Relaxed structures from a DFT study of the aqueous cleavage of the Ge-O bond of GeH(GeH3)2-OH (a cluster model of germanium) by F⁻; 3 further explicit waters

They can include metastable forms and fragments. Learned potentials proposed many of the starting structures.

The reactants' complex (1 F, 3 Ge, 14 H and 4 O atoms, charge -1, singlet), relaxed in B3LYP-D4 in a continuum of water:
22
pbc="F F F"
Ge 3.048 -0.744 -0.542
Ge 1.236 0.893 -0.678
Ge -0.671 0.13 -2.005
O 0.671 1.319 1.011
F -0.73 -0.582 2.068
O -0.094 -2.865 1.022
O -2.97 0.257 1.09
O -1.706 2.781 0.862
H 3.873 -0.724 -1.846
H 3.987 -0.427 0.641
H 2.502 -2.175 -0.352
H 1.773 2.248 -1.191
H -1.718 1.249 -2.177
H -1.349 -1.079 -1.334
H -0.183 -0.302 -3.405
H 0.175 0.559 1.433
H -0.326 -1.98 1.419
H 0.709 -2.698 0.507
H -2.118 -0.111 1.465
H -3.032 -0.123 0.201
H -0.802 2.393 0.906
H -2.275 1.982 0.904

An intermediate (1 F, 3 Ge, 14 H and 4 O atoms, charge -1, singlet), relaxed in B3LYP-D4 in a continuum of water:
22
pbc="F F F"
Ge 0.607 -0.509 -2.027
Ge -1.647 -0.46 -1.1
Ge -2.456 1.309 0.367
O -0.746 -1.463 0.852
F -2.489 0.262 -2.658
O 1.151 -0.111 1.794
O 3.32 -1.196 0.786
O 1.094 2.352 0.887
H 0.536 -0.481 -3.57
H 1.425 0.71 -1.562
H 1.35 -1.789 -1.594
H -2.436 -1.782 -1.13
H -1.928 1.187 1.806
H -2.042 2.678 -0.209
H -4 1.258 0.401
H 0.05 -0.906 1.269
H 1.136 -0.144 2.761
H -0.366 -2.323 0.618
H 2.489 -0.782 1.19
H 3.045 -1.468 -0.102
H 1.108 1.407 1.25
H 0.798 2.25 -0.029
